Relaxed surfaces of CdSr2O3 (P-3m1)

Miller indices refer to the conventional cell with roughly a = 3.5 Å, c = 8.7 Å. A slab's termination, or an adsorbate's site, needn't be the most stable one. Unless it was free, the lattice is the bulk crystal's, which may come from another functional.

A (01-12) slab (5 Cd, 15 O and 10 Sr atoms), relaxed in r2SCAN+rVV10:
30
Lattice="3.5514 0 0 0 10.4595 0 0 0 25.5058" pbc="T T F"
Sr 1.776 1.582 7.747
Sr 1.776 5.252 7.657
O 0 3.414 7.762
O 0 7.071 7.771
Cd 1.776 8.707 7.949
O 0 10.277 7.906
O 1.776 5.228 10.181
Sr 0 7.051 10.224
Cd 0 0.029 10.281
O 1.776 1.637 10.255
Sr 0 3.402 10.255
O 1.776 8.838 10.279
O 0 0.202 12.708
Sr 1.776 8.873 12.735
Cd 1.776 1.809 12.753
O 0 3.415 12.798
Sr 1.776 5.204 12.771
O 0 7.039 12.753
Cd 0 3.589 15.225
O 1.776 5.239 15.227
Sr 0 0.216 15.251
O 1.776 1.98 15.251
Sr 0 7.027 15.282
O 1.776 8.849 15.325
O 0 3.801 17.6
Cd 1.776 5.37 17.557
O 0 0.204 17.744
O 0 7.006 17.735
Sr 1.776 2.036 17.758
Sr 1.776 8.825 17.848

A (01-13) slab (10 Cd, 30 O and 20 Sr atoms), relaxed in r2SCAN+rVV10:
60
Lattice="7.1029 0 0 -1.7757 12.518 0 0 0 25.7924" pbc="T T F"
Cd 5.326 12.047 7.934
O -0.122 10.706 8.006
O 3.671 10.706 8.006
Sr 5.325 8.914 8.243
Sr 1.775 9.186 8.184
O 0.025 7.271 8.73
O 3.527 7.268 8.73
Sr 5.335 5.517 9.114
Sr 1.773 5.558 9.069
O -0.001 3.815 9.627
O 3.554 3.898 9.619
O -0.003 0.692 9.879
Cd 1.829 2.395 9.976
Cd 5.274 2.38 9.979
O 3.55 0.837 10.209
Sr 0.08 11.474 10.329
Sr 3.47 11.471 10.33
O 5.326 9.643 10.696
O 1.775 9.675 10.727
Sr 0.013 7.878 11.133
Sr 3.538 7.874 11.132
O 1.773 6.113 11.537
O 5.33 6.128 11.541
Cd 0.007 4.556 11.908
Cd 3.545 4.568 11.917
O 1.756 2.928 12.232
O 5.348 2.934 12.231
Sr 0 1.173 12.512
Sr 3.552 1.194 12.634
O 0 11.927 12.896
O 3.551 11.927 12.896
Sr 5.327 10.141 13.158
Sr 1.776 10.162 13.281
O 0.02 8.407 13.56
O 3.531 8.401 13.562
Cd 1.769 6.779 13.884
Cd 5.333 6.768 13.875
O 0.003 5.222 14.256
O 3.549 5.207 14.252
Sr 1.763 3.457 14.66
Sr 5.34 3.461 14.66
O 0 1.66 15.065
O 3.553 1.692 15.096
Sr -0.08 12.379 15.464
Sr 3.633 12.382 15.463
O 5.329 10.498 15.583
Cd -0.054 8.94 15.816
Cd 3.605 8.955 15.813
O 1.778 10.643 15.913
O 5.325 7.437 16.174
O 1.777 7.52 16.165
Sr 0.002 5.777 16.724
Sr 3.543 5.818 16.679
O 1.75 4.064 17.063
O 5.352 4.067 17.063
Sr 3.553 2.421 17.55
Sr 0.001 2.149 17.608
O 1.898 0.629 17.786
O 5.207 0.629 17.787
Cd 1.777 11.806 17.859
